Relaxed structures: Pmc21 AlInN2(010) [wurtzite (10-10)] on Pmc21 InGaN2(010) [wurtzite (10-10)]

1 cell of AlInN2(010) on 1 of InGaN2(010), with [100] along [100]; the film is strained by +1.6% and +1.5% in the plane and −1.0% along its normal. The learned potential PET-MAD placed the film on the substrate, for up to three pairs of terminations. DFT then relaxed up to 6 Å on each side of the interface, with the rest of the substrate held and the rest of the film rigid, and the same atoms of each slab alone.

The interface (8 Al, 8 Ga, 16 In and 32 N atoms), relaxed in r2SCAN+rVV10:
64
Lattice="3.3411 0 0 0 5.4497 0 0 0 57.6" pbc="T T F"
N 0.001 3.218 6.816
In 3.34 5.247 7.042
Ga 1.672 2.714 7.654
N 1.669 0.776 7.856
N 1.67 3.503 9.508
Ga 1.671 5.433 9.679
N 0 0.567 10.532
In 0 2.741 10.577
In 0 5.449 12.613
N 0 3.278 12.679
Ga 1.671 2.717 13.588
N 1.671 0.774 13.687
N 1.671 3.499 15.364
Ga 1.671 5.442 15.463
N 0 0.553 16.372
In 0 2.724 16.438
N 0 3.278 18.528
In 0 5.449 18.462
Ga 1.671 2.717 19.436
N 1.671 0.774 19.535
N 1.671 3.499 21.213
Ga 1.671 5.442 21.312
N 0 0.553 22.221
In 0 2.724 22.287
In 0.001 0.001 24.306
N 0.001 3.281 24.371
Ga 1.672 2.722 25.273
N 1.671 0.781 25.374
N 1.672 3.507 27.045
Ga 1.672 -0.001 27.145
N 0.001 0.558 28.049
In 0.002 2.731 28.114
In 0.002 0.014 30.137
N 0.003 3.271 30.214
Al 1.673 2.743 31.049
N 1.673 0.847 31.188
N 1.673 3.572 32.746
Al 1.674 0.019 32.882
N 0.003 0.548 33.718
In 0.003 2.746 33.802
In 0.004 0.019 35.816
N 0.003 3.268 35.907
Al 1.673 2.732 36.745
N 1.675 0.829 36.882
N 1.674 3.555 38.441
Al 1.675 0.007 38.579
N 0.004 0.544 39.417
In 0.004 2.745 39.508
In 0.004 0.019 41.523
N 0.003 3.268 41.614
Al 1.673 2.732 42.452
N 1.675 0.829 42.589
N 1.674 3.555 44.148
Al 1.675 0.007 44.286
N 0.004 0.544 45.124
In 0.004 2.745 45.215
In 0.005 0.041 47.236
N 0.005 3.283 47.31
Al 1.676 2.738 48.094
N 1.676 0.848 48.293
N 1.676 3.561 49.839
Al 1.677 0.01 50.058
In 0.005 2.546 50.645
N 0.005 0.505 50.8

The strained slab of Pmc21 AlInN2(010) [wurtzite (10-10)] alone (8 Al, 8 In and 16 N atoms), relaxed in r2SCAN+rVV10:
32
Lattice="3.3411 0 0 0 5.4497 0 0 0 33.6" pbc="T T F"
N 0.006 3.239 6.517
In 0.005 5.29 6.646
Al 1.676 2.747 7.245
N 1.676 0.844 7.469
N 1.676 3.579 9.023
Al 1.676 0.017 9.208
N 0.005 0.563 10
In 0.005 2.769 10.068
In 0.006 0.027 12.101
N 0.006 3.276 12.191
Al 1.675 2.739 13.029
N 1.677 0.837 13.166
N 1.677 3.562 14.725
Al 1.677 0.015 14.863
N 0.006 0.552 15.701
In 0.006 2.752 15.792
In 0.006 0.027 17.808
N 0.006 3.276 17.898
Al 1.675 2.739 18.736
N 1.677 0.837 18.873
N 1.677 3.562 20.432
Al 1.677 0.015 20.57
N 0.006 0.552 21.408
In 0.006 2.752 21.499
In 0.007 0.048 23.52
N 0.008 3.291 23.594
Al 1.678 2.745 24.378
N 1.678 0.856 24.577
N 1.679 3.568 26.123
Al 1.68 0.018 26.342
In 0.008 2.554 26.929
N 0.008 0.512 27.084

The interface (8 Al, 8 Ga, 16 In and 32 N atoms), relaxed in r2SCAN+rVV10:
64
Lattice="3.3411 0 0 0 5.4497 0 0 0 57.6" pbc="T T F"
N 1.67 3.511 6.728
Ga 1.668 5.277 7.094
N 3.338 0.595 7.677
In 0.001 2.744 7.675
N 3.34 3.261 9.839
In 3.338 5.421 9.829
Ga 1.67 2.728 10.741
N 1.668 0.78 10.851
N 1.671 3.499 12.53
Ga 1.671 5.442 12.629
N 0 0.553 13.538
In 0 2.724 13.604
In 0 5.449 15.627
N 0 3.278 15.693
Ga 1.671 2.717 16.602
N 1.671 0.774 16.701
N 1.671 3.499 18.379
Ga 1.671 5.442 18.477
N 0 0.553 19.386
In 0 2.724 19.452
N 0 3.278 21.542
In 0 5.449 21.476
N 1.671 0.774 22.549
Ga 1.671 2.717 22.451
N 1.671 3.493 24.235
Ga 1.671 5.438 24.31
N 0.001 0.554 25.197
In 0.001 2.718 25.316
In 0.002 5.434 27.264
N 0.003 3.276 27.426
N 1.673 0.769 28.291
Ga 1.673 2.699 28.333
N 1.674 3.259 30.225
In 1.674 0.005 30.275
Al 0.004 2.737 31.1
N 0.003 0.852 31.308
N 0.004 3.569 32.806
Al 0.004 0.016 32.984
N 1.675 0.54 33.815
In 1.675 2.74 33.877
In 1.675 0.008 35.903
N 1.675 3.257 35.994
Al 0.003 2.72 36.832
N 0.005 0.817 36.969
N 0.005 3.543 38.528
Al 0.005 5.445 38.665
N 1.675 0.532 39.504
In 1.675 2.733 39.595
In 1.675 0.008 41.61
N 1.675 3.257 41.701
Al 0.003 2.72 42.539
N 0.005 0.817 42.676
N 0.005 3.543 44.235
Al 0.005 5.445 44.373
N 1.675 0.532 45.211
In 1.675 2.733 45.302
In 1.676 0.029 47.323
N 1.677 3.271 47.397
Al 0.006 2.726 48.181
N 0.006 0.837 48.379
N 0.007 3.549 49.926
Al 0.007 5.448 50.144
In 1.677 2.535 50.731
N 1.677 0.493 50.887
